Relaxed surfaces of Zr4Zn2O (C2/m)

Miller indices refer to the conventional cell with roughly a = 11.3 Å, b = 3.4 Å, c = 8.0 Å, beta = 125.2°. A slab's termination, or an adsorbate's site, needn't be the most stable one. Unless it was free, the lattice is the bulk crystal's, which may come from another functional.

A (31-1) slab (3 O, 6 Zn and 12 Zr atoms), relaxed in RPBE:
21
Lattice="6.8845 0 0 2.1093 7.332 0 0 0 21.0479" pbc="T T F"
Zn 6.563 5.952 7.488
Zr 6.813 0.12 7.851
O 0.885 2.119 7.894
Zr 5.559 3.069 8.125
Zr 1.789 4.085 8.329
Zn 4.174 5.599 8.321
Zr 2.87 1.099 8.358
Zn 5.182 0.695 9.923
Zr 6.379 5.241 10.32
Zr 0.631 2.167 10.409
O 1.671 4.227 10.524
Zr 2.712 6.287 10.639
Zr 3.848 3.213 10.728
Zn 2.935 0.427 11.125
Zr 5.247 0.023 12.69
Zn 6.053 2.855 12.727
Zr 1.554 4.368 12.719
Zr 4.668 5.385 12.923
Zr 1.304 1.002 13.197
O 2.457 6.335 13.154
Zn 3.664 2.502 13.56

A (31-1) slab with N added as an adsorbate (1 N, 3 O, 6 Zn and 12 Zr atoms), relaxed in RPBE with the first 11 atoms held:
22
Lattice="6.8845 0 0 2.1093 7.332 0 0 0 21.0479" pbc="T T F"
Zn 6.563 5.952 6.238
Zr 6.813 0.12 6.601
O 0.885 2.119 6.644
Zr 5.559 3.069 6.875
Zr 2.87 1.099 7.108
Zr 1.789 4.085 7.079
Zn 4.174 5.599 7.071
Zn 5.182 0.695 8.673
Zr 6.379 5.241 9.07
Zr 0.631 2.167 9.159
O 1.671 4.227 9.274
Zr 2.73 6.302 9.372
Zr 3.833 3.21 9.458
Zn 2.926 0.468 9.846
Zn 6.011 2.785 11.436
Zr 1.523 4.375 11.439
Zr 5.24 0.034 11.463
N 6.58 5.417 11.518
Zr 4.545 5.394 11.752
Zr 1.35 1.053 11.937
O 2.448 6.411 11.897
Zn 3.67 2.535 12.338

A (31-1) slab with N added as an adsorbate (1 N, 3 O, 6 Zn and 12 Zr atoms), relaxed in RPBE with the first 11 atoms held:
22
Lattice="6.8845 0 0 2.1093 7.332 0 0 0 21.0479" pbc="T T F"
Zn 6.563 5.952 6.238
Zr 6.813 0.12 6.601
O 0.885 2.119 6.644
Zr 5.559 3.069 6.875
Zr 2.87 1.099 7.108
Zr 1.789 4.085 7.079
Zn 4.174 5.599 7.071
Zn 5.182 0.695 8.673
Zr 6.379 5.241 9.07
Zr 0.631 2.167 9.159
O 1.671 4.227 9.274
Zr 3.822 3.172 9.424
Zr 2.68 6.263 9.406
Zn 2.863 0.386 9.753
Zr 5.157 0.059 11.484
Zn 6.05 2.898 11.478
Zr 1.532 4.378 11.474
Zr 4.684 5.528 11.746
O 2.415 6.374 11.912
Zr 1.335 0.978 12.044
Zn 3.69 2.679 12.337
N 3.24 0.157 12.381

A (31-1) slab (4 O, 8 Zn and 16 Zr atoms), relaxed in RPBE:
28
Lattice="6.8845 0 0 2.1093 7.332 0 0 0 23.566" pbc="T T F"
Zn 6.562 5.993 7.54
Zr 6.825 0.138 7.869
O 0.893 2.135 7.872
Zr 5.57 3.113 8.112
Zr 2.925 1.137 8.329
Zr 1.781 4.134 8.316
Zn 4.176 5.644 8.417
Zn 5.21 0.685 10.014
Zr 0.704 2.171 10.302
Zr 6.375 5.166 10.346
O 1.69 4.25 10.54
Zr 3.764 3.163 10.634
Zr 2.653 6.289 10.731
Zn 2.943 0.358 11.073
Zn 6.01 2.878 12.493
Zr 1.524 4.278 12.835
Zr 5.189 0.072 12.932
O 2.488 6.317 13.026
Zr 4.687 5.401 13.22
Zr 1.364 1.064 13.264
Zn 3.743 2.55 13.552
Zn 6.887 4.923 15.149
Zr 6.028 2.098 15.237
Zr 2.397 6.433 15.25
Zr 3.384 0.122 15.454
O 1.176 1.1 15.694
Zr 2.128 3.097 15.697
Zn 4.501 4.574 16.026

A (31-1) slab with CO added as an adsorbate (1 C, 5 O, 8 Zn and 16 Zr atoms), relaxed in RPBE with the first 14 atoms held:
30
Lattice="6.8845 0 0 2.1093 7.332 0 0 0 23.566" pbc="T T F"
Zn 6.562 5.993 6.29
Zr 6.825 0.138 6.619
O 0.893 2.135 6.622
Zr 5.57 3.113 6.862
Zr 2.925 1.137 7.079
Zr 1.781 4.134 7.066
Zn 4.176 5.644 7.167
Zn 5.21 0.685 8.764
Zr 0.704 2.171 9.052
Zr 6.375 5.166 9.096
O 1.69 4.25 9.29
Zr 3.764 3.163 9.384
Zr 2.653 6.289 9.481
Zn 2.943 0.358 9.823
Zn 6.019 2.866 11.237
Zr 1.527 4.282 11.586
Zr 5.19 0.055 11.66
O 2.496 6.332 11.794
Zr 1.391 1.049 12.019
Zr 4.639 5.356 11.957
Zn 3.715 2.506 12.213
Zn 6.884 5.026 13.894
Zr 5.973 2.251 14.016
Zr 2.354 6.51 14.016
Zr 3.504 0.311 14.384
O 1.01 1.177 14.365
Zr 2.184 3.134 14.492
Zn 4.534 4.731 14.823
C 4.281 2.312 15.298
O 3.205 1.875 15.998

A (31-1) slab with CO added as an adsorbate (1 C, 5 O, 8 Zn and 16 Zr atoms), relaxed in RPBE with the first 14 atoms held:
30
Lattice="6.8845 0 0 2.1093 7.332 0 0 0 23.566" pbc="T T F"
Zn 6.562 5.993 6.29
Zr 6.825 0.138 6.619
O 0.893 2.135 6.622
Zr 5.57 3.113 6.862
Zr 2.925 1.137 7.079
Zr 1.781 4.134 7.066
Zn 4.176 5.644 7.167
Zn 5.21 0.685 8.764
Zr 0.704 2.171 9.052
Zr 6.375 5.166 9.096
O 1.69 4.25 9.29
Zr 3.764 3.163 9.384
Zr 2.653 6.289 9.481
Zn 2.943 0.358 9.823
Zn 6.023 2.854 11.265
Zr 1.526 4.287 11.566
Zr 5.157 0.046 11.707
O 2.496 6.323 11.78
Zr 1.36 1.038 12.019
Zr 4.653 5.351 11.96
Zn 3.712 2.51 12.217
Zn 6.889 5 13.885
Zr 5.966 2.215 14.032
Zr 2.381 6.5 13.985
Zr 3.412 0.322 14.385
O 1.131 1.147 14.388
Zr 2.226 3.117 14.505
Zn 4.543 4.736 14.821
C 3.963 2.336 15.4
O 4.904 1.444 15.8
